Relaxed structures: P63/mmc Mg(0001) on C2/m Lu2Si2O7(110)

12 cells of Mg(0001) on 4 of Lu2Si2O7(110), with [11-20] along [001]; the film is strained by +0.8% and −0.8% in the plane and +0.1% along its normal. The learned potential PET-MAD placed the film on the substrate, for up to three pairs of terminations. DFT then relaxed up to 6 Å on each side of the interface, with the rest of the substrate held and the rest of the film rigid, and the same atoms of each slab alone.

The interface (Lu32Mg60O112Si32), relaxed in r2SCAN+rVV10:
236
Lattice="-9.3987 0 0 -3.2907 -10.9192 0 0 0 46.08" pbc="T T F"
O -8.382 -8.24 6.702
O -3.683 -8.24 6.702
O -9.086 -2.78 6.702
O -4.387 -2.78 6.702
O -9.932 -10.554 6.957
O -5.233 -10.554 6.957
O -10.637 -5.094 6.957
O -5.937 -5.094 6.957
Lu -6.888 -6.922 7.359
Lu -2.188 -6.922 7.359
Lu -7.592 -1.463 7.359
Lu -2.893 -1.463 7.359
Si -9.225 -9.268 7.616
Si -4.526 -9.268 7.616
Si -9.929 -3.809 7.616
Si -5.23 -3.809 7.616
O -10.343 -8.287 8.377
O -5.644 -8.287 8.377
O -6.348 -2.828 8.377
O -1.648 -2.828 8.377
O -8.268 -9.795 8.867
O -3.568 -9.795 8.867
O -8.972 -4.335 8.867
O -4.272 -4.335 8.867
O -7.577 -6.572 9.308
O -2.878 -6.572 9.308
O -8.282 -1.112 9.308
O -3.582 -1.112 9.308
Si -12.449 -10.835 10
Si -7.75 -10.835 10
Si -8.454 -5.375 10
Si -3.755 -5.375 10
Lu -10.831 -7.928 10.468
Lu -6.132 -7.928 10.468
Lu -6.837 -2.468 10.468
Lu -2.137 -2.468 10.468
O -9.697 -6.052 10.793
O -4.997 -6.052 10.793
O -5.702 -0.593 10.793
O -1.002 -0.593 10.793
O -11.541 -9.92 10.996
O -6.842 -9.92 10.996
O -7.546 -4.461 10.996
O -2.847 -4.461 10.996
O -9.408 -8.656 12.078
O -4.709 -8.656 12.078
O -7.274 -6.996 12.097
O -2.574 -6.996 12.097
O -10.113 -3.196 12.078
O -5.413 -3.196 12.078
O -7.978 -1.536 12.097
O -3.279 -1.536 12.097
Lu -10.103 -10.664 12.514
Lu -5.404 -10.664 12.514
Lu -10.807 -5.204 12.514
Lu -6.108 -5.204 12.514
Si -8.481 -7.646 12.963
Si -3.782 -7.646 12.963
Si -9.185 -2.186 12.963
Si -4.486 -2.186 12.963
O -9.408 -6.513 13.685
O -4.709 -6.513 13.685
O -5.413 -1.054 13.685
O -0.714 -1.054 13.685
O -7.753 -8.517 14.124
O -3.054 -8.517 14.124
O -8.458 -3.057 14.124
O -3.758 -3.057 14.124
O -10.798 -10.521 14.565
O -6.098 -10.521 14.565
O -6.803 -5.061 14.565
O -2.103 -5.061 14.565
Si -11.725 -9.388 15.286
Si -7.026 -9.388 15.286
Si -7.73 -3.929 15.286
Si -3.031 -3.929 15.286
Lu -10.103 -6.37 15.735
Lu -5.404 -6.37 15.735
Lu -6.108 -0.91 15.735
Lu -1.409 -0.91 15.735
O -8.233 -10.038 16.152
O -3.534 -10.038 16.152
O -10.798 -8.378 16.171
O -6.098 -8.378 16.171
O -8.938 -4.578 16.152
O -4.238 -4.578 16.152
O -6.803 -2.919 16.171
O -2.103 -2.919 16.171
O -8.704 -7.127 17.319
O -4.005 -7.127 17.319
O -6.569 -5.467 17.338
O -1.87 -5.467 17.338
O -9.408 -1.667 17.319
O -4.709 -1.667 17.319
O -7.274 -0.008 17.338
O -2.574 -0.008 17.338
Lu -9.399 -9.135 17.755
Lu -4.699 -9.135 17.755
Lu -10.103 -3.676 17.755
Lu -5.404 -3.676 17.755
Si -7.777 -6.117 18.204
Si -3.078 -6.117 18.204
Si -8.481 -0.657 18.204
Si -3.782 -0.657 18.204
O -8 -10.444 18.926
O -3.3 -10.444 18.926
O -8.704 -4.984 18.926
O -4.005 -4.984 18.926
O -7.049 -6.988 19.366
O -2.35 -6.988 19.366
O -7.753 -1.529 19.366
O -3.054 -1.529 19.366
O -10.093 -8.992 19.806
O -5.394 -8.992 19.806
O -6.098 -3.532 19.806
O -1.399 -3.532 19.806
Si -11.021 -7.86 20.528
Si -6.321 -7.86 20.528
Si -7.026 -2.4 20.528
Si -2.326 -2.4 20.528
Lu -8.694 -10.301 20.976
Lu -3.995 -10.301 20.976
Lu -9.399 -4.841 20.976
Lu -4.699 -4.841 20.976
O -7.529 -8.509 21.394
O -2.829 -8.509 21.394
O -10.093 -6.85 21.413
O -5.394 -6.85 21.413
O -8.233 -3.05 21.394
O -3.534 -3.05 21.394
O -6.098 -1.39 21.413
O -1.399 -1.39 21.413
O -7.983 -5.606 22.412
O -8.675 -0.131 22.395
O -3.297 -5.562 22.475
O -3.997 -0.136 22.528
O -9.797 -9.427 22.655
O -5.124 -9.439 22.681
O -10.515 -3.964 22.661
O -5.807 -4.004 22.696
Lu -3.953 -7.583 22.943
Lu -8.646 -7.589 23.021
Lu -9.348 -2.127 22.96
Lu -4.681 -2.136 23.023
Si -11.056 -10.138 23.39
Si -7.072 -4.713 23.423
Si -2.378 -4.625 23.447
Si -6.37 -10.106 23.488
O -11.935 -8.989 24.14
O -7.273 -8.956 24.225
O -7.955 -3.562 24.17
O -3.235 -3.443 24.19
O -7.236 -0.369 24.418
O -6.604 -5.887 24.467
O -1.809 -5.728 24.511
O -2.5 -0.198 24.636
O -4.43 -7.255 24.989
O -9.843 -1.793 25.022
O -9.165 -7.223 25.144
O -5.172 -1.708 25.156
Si -5.555 -6.271 25.673
Si -10.333 -6.255 25.786
Si -6.39 -0.77 25.763
Si -1.513 -0.806 25.786
Lu -3.255 -8.626 26.088
Lu -8.661 -3.188 26.119
Lu -7.928 -8.583 26.244
O -4.933 -4.924 26.247
Lu -3.959 -3.107 26.211
O -9.205 -10.313 26.488
O -4.061 -10.521 26.564
O -9.745 -4.967 26.568
O -6.29 -7.254 26.741
O -11.254 -7.193 26.728
O -7.313 -1.686 26.725
O -2.34 -1.799 26.759
Mg -9.826 -10.164 28.591
Mg -5.427 -7.492 28.699
Mg -9.824 -4.77 28.698
Mg -3.727 -10.257 28.768
Mg -11.504 -7.471 28.804
Mg -2.023 -2.065 28.779
Mg -8.103 -1.948 28.94
Mg -6.854 -10.195 29.237
Mg -3.647 -4.768 29.165
Mg -6.802 -4.687 29.153
Mg -5.06 -2.036 29.306
Mg -8.422 -7.474 29.352
Mg -3.686 -8.421 31.506
Mg -2 -5.732 31.522
Mg -9.816 -2.977 31.499
Mg -1.933 -0.271 31.539
Mg -8.236 -0.215 31.491
Mg -9.988 -8.468 31.618
Mg -5.181 -5.717 31.58
Mg -6.772 -8.401 31.678
Mg -8.328 -5.656 31.68
Mg -3.52 -2.966 31.687
Mg -6.709 -2.944 31.666
Mg -5.122 -0.191 31.659
Mg -9.971 -10.222 34.17
Mg -6.838 -10.222 34.17
Mg -3.705 -10.222 34.17
Mg -11.498 -7.492 34.17
Mg -8.365 -7.492 34.17
Mg -5.232 -7.492 34.17
Mg -9.892 -4.762 34.17
Mg -6.759 -4.762 34.17
Mg -3.626 -4.762 34.17
Mg -8.286 -2.032 34.17
Mg -5.153 -2.032 34.17
Mg -2.02 -2.032 34.17
Mg -9.931 -8.41 36.766
Mg -6.799 -8.41 36.766
Mg -3.666 -8.41 36.766
Mg -8.326 -5.68 36.766
Mg -5.193 -5.68 36.766
Mg -2.06 -5.68 36.766
Mg -9.853 -2.95 36.766
Mg -6.72 -2.95 36.766
Mg -3.587 -2.95 36.766
Mg -8.247 -0.22 36.766
Mg -5.114 -0.22 36.766
Mg -1.981 -0.22 36.766
Mg -9.973 -10.222 39.383
Mg -6.84 -10.222 39.383
Mg -3.707 -10.222 39.383
Mg -11.5 -7.492 39.383
Mg -8.367 -7.492 39.383
Mg -5.234 -7.492 39.383
Mg -9.894 -4.762 39.383
Mg -6.761 -4.762 39.383
Mg -3.628 -4.762 39.383
Mg -8.288 -2.032 39.383
Mg -5.155 -2.032 39.383
Mg -2.022 -2.032 39.383

The strained slab of P63/mmc Mg(0001) alone (Mg60), relaxed in r2SCAN+rVV10:
60
Lattice="-9.3987 0 0 -3.2907 -10.9192 0 0 0 24" pbc="T T F"
Mg -10 -10.263 6.79
Mg -6.866 -10.264 6.793
Mg -3.733 -10.263 6.792
Mg -11.524 -7.533 6.79
Mg -8.391 -7.531 6.801
Mg -5.258 -7.532 6.789
Mg -9.919 -4.803 6.792
Mg -6.785 -4.803 6.792
Mg -3.654 -4.804 6.788
Mg -8.313 -2.073 6.788
Mg -5.182 -2.073 6.793
Mg -2.048 -2.073 6.79
Mg -9.943 -8.455 9.406
Mg -6.81 -8.454 9.407
Mg -3.677 -8.455 9.408
Mg -8.339 -5.724 9.408
Mg -5.205 -5.724 9.407
Mg -2.073 -5.726 9.408
Mg -9.867 -2.994 9.408
Mg -6.733 -2.994 9.407
Mg -3.6 -2.995 9.405
Mg -8.259 -0.266 9.409
Mg -5.126 -0.265 9.406
Mg -1.994 -0.265 9.408
Mg -9.996 -10.263 11.998
Mg -6.863 -10.263 11.998
Mg -3.73 -10.263 11.998
Mg -11.523 -7.533 11.998
Mg -8.39 -7.533 11.998
Mg -5.257 -7.533 11.998
Mg -9.917 -4.804 11.998
Mg -6.784 -4.804 11.998
Mg -3.651 -4.804 11.998
Mg -8.311 -2.074 11.998
Mg -5.178 -2.074 11.998
Mg -2.045 -2.074 11.998
Mg -9.956 -8.451 14.595
Mg -6.823 -8.451 14.595
Mg -3.691 -8.451 14.595
Mg -8.35 -5.721 14.595
Mg -5.218 -5.721 14.595
Mg -2.085 -5.721 14.595
Mg -9.878 -2.992 14.595
Mg -6.745 -2.992 14.595
Mg -3.612 -2.992 14.595
Mg -8.272 -0.262 14.595
Mg -5.139 -0.262 14.595
Mg -2.006 -0.262 14.595
Mg -9.998 -10.263 17.212
Mg -6.865 -10.263 17.212
Mg -3.732 -10.263 17.212
Mg -11.524 -7.533 17.212
Mg -8.392 -7.533 17.212
Mg -5.259 -7.533 17.212
Mg -9.919 -4.804 17.212
Mg -6.786 -4.804 17.212
Mg -3.653 -4.804 17.212
Mg -8.313 -2.074 17.212
Mg -5.18 -2.074 17.212
Mg -2.047 -2.074 17.212
